Relaxed structures: I4/mmm XeF2(101) on F-43m InP(110)

3 cells of XeF2(101) on 2 of InP(110), with [13-1] along [1-1-2]; the film is strained by +2.2% and −4.6% in the plane and +0.8% along its normal. The learned potential PET-MAD placed the film on the substrate, for up to three pairs of terminations. DFT then relaxed up to 6 Å on each side of the interface, with the rest of the substrate held and the rest of the film rigid, and the same atoms of each slab alone.

The interface (36 F, 22 In, 22 P and 18 Xe atoms), relaxed in r2SCAN+rVV10:
98
Lattice="4.162 5.886 0 -4.162 5.886 0 0 0 57.6" pbc="T T F"
P -2.083 4.235 6.86
P 2.079 4.235 6.86
In -0.003 5.468 7.521
In -0.003 11.354 7.521
In -2.079 8.816 9.08
In 2.084 8.816 9.08
P 0.002 1.466 9.18
P 0.002 7.352 9.18
P -2.08 4.383 11.214
P 2.082 4.383 11.214
In 0.002 5.865 11.274
In 0.002 11.752 11.274
P 0 1.472 13.32
In -2.081 2.943 13.32
In 2.081 2.943 13.32
P 0 7.358 13.32
In 0 0 15.401
P -2.081 4.415 15.401
P 2.081 4.415 15.401
In 0 5.886 15.401
P 0 1.472 17.482
In -2.081 2.943 17.482
In 2.081 2.943 17.482
P 0 7.358 17.482
In 0 0 19.563
P -2.081 4.415 19.563
P 2.081 4.415 19.563
In 0 5.886 19.563
P 0 1.472 21.644
In -2.081 2.943 21.644
In 2.081 2.943 21.644
P 0 7.358 21.644
P -2.099 4.435 23.733
P 2.081 4.376 23.748
In 0.016 5.88 23.734
In 4.129 5.876 23.684
P -0.034 1.55 25.674
In 2.031 8.84 25.821
In 2.087 2.951 25.894
P -0.003 7.315 25.867
In 3.869 5.884 27.618
In 0.218 5.588 27.745
P -2.162 4.663 27.782
P 2.161 4.105 28.128
F -0.51 1.343 29.106
F 0.316 6.514 29.732
Xe 1.326 9.525 30.05
Xe 1.683 6.019 31.325
F 0.17 3.139 31.352
Xe -2.636 7.554 31.558
F -1.325 6.045 31.795
F 0.332 8.746 31.851
F 3.077 5.617 32.644
F 1.563 3.682 34.045
F 1.541 7.543 34.117
F -2.667 5.643 34.175
Xe -0.899 1.684 35.146
Xe -0.907 5.623 35.143
Xe -0.866 9.548 35.082
F 0.845 1.688 36.145
F 0.845 5.612 36.145
F 0.845 9.536 36.145
F -0.65 3.733 37.728
F 3.512 5.695 37.728
F -0.65 7.657 37.728
Xe 1.118 3.688 38.722
Xe -3.044 5.65 38.722
Xe 1.118 7.612 38.722
F -1.278 5.612 39.722
F 2.884 7.574 39.722
F -1.278 9.536 39.722
F 1.388 5.695 41.304
F -2.774 7.657 41.304
F 1.388 9.619 41.304
Xe -1.005 3.688 42.299
Xe 3.157 5.65 42.299
Xe -1.005 7.612 42.299
F 0.76 3.65 43.298
F -3.402 5.612 43.298
F 0.76 7.574 43.298
F -0.735 1.771 44.881
F -0.735 5.695 44.881
F -0.735 9.619 44.881
Xe 0.99 1.762 45.939
Xe 0.99 5.686 45.939
Xe 0.99 9.61 45.939
F -1.45 3.721 47.015
F 2.712 5.683 47.015
F -1.45 7.645 47.015
F 1.045 3.712 48.571
F -3.117 5.675 48.571
F 1.045 7.637 48.571
Xe -1.382 5.67 49.626
Xe 2.78 7.632 49.626
Xe -1.382 9.594 49.626
F 0.327 1.746 50.704
F 0.327 5.67 50.704
F 0.327 9.594 50.704

The strained slab of I4/mmm XeF2(101) alone (36 F and 18 Xe atoms), relaxed in r2SCAN+rVV10:
54
Lattice="4.162 5.886 0 -4.162 5.886 0 0 0 33.6" pbc="T T F"
F -0.31 1.715 6.67
F -0.31 5.639 6.67
F -0.311 9.564 6.67
Xe 1.405 5.64 7.704
Xe -2.757 7.601 7.703
Xe 1.405 9.564 7.705
F -1.025 3.68 8.739
F 3.137 5.641 8.739
F -1.025 7.603 8.739
F 1.553 3.685 10.326
F -2.607 5.647 10.326
F 1.554 7.611 10.324
Xe -0.89 1.718 11.376
Xe -0.889 5.642 11.376
Xe -0.89 9.566 11.377
F 0.827 1.71 12.426
F 0.827 5.634 12.426
F 0.827 9.558 12.426
F -0.668 3.756 14.009
F 3.494 5.718 14.009
F -0.669 7.68 14.009
Xe 1.1 3.711 15.003
Xe -3.062 5.673 15.003
Xe 1.1 7.635 15.003
F -1.296 5.634 16.003
F 2.865 7.596 16.003
F -1.296 9.558 16.003
F 1.37 5.718 17.586
F -2.792 7.68 17.586
F 1.37 9.642 17.586
Xe -1.023 3.711 18.58
Xe 3.139 5.673 18.58
Xe -1.023 7.635 18.58
F 0.742 3.672 19.58
F -3.42 5.634 19.58
F 0.742 7.596 19.58
F -0.753 1.794 21.163
F -0.753 5.718 21.163
F -0.753 9.642 21.163
Xe 0.971 1.784 22.22
Xe 0.971 5.708 22.22
Xe 0.971 9.632 22.22
F -1.468 3.743 23.296
F 2.694 5.705 23.296
F -1.468 7.667 23.296
F 1.026 3.735 24.853
F -3.136 5.697 24.853
F 1.026 7.659 24.853
Xe -1.4 5.692 25.907
Xe 2.762 7.654 25.907
Xe -1.4 9.616 25.907
F 0.309 1.768 26.986
F 0.309 5.692 26.986
F 0.309 9.616 26.986
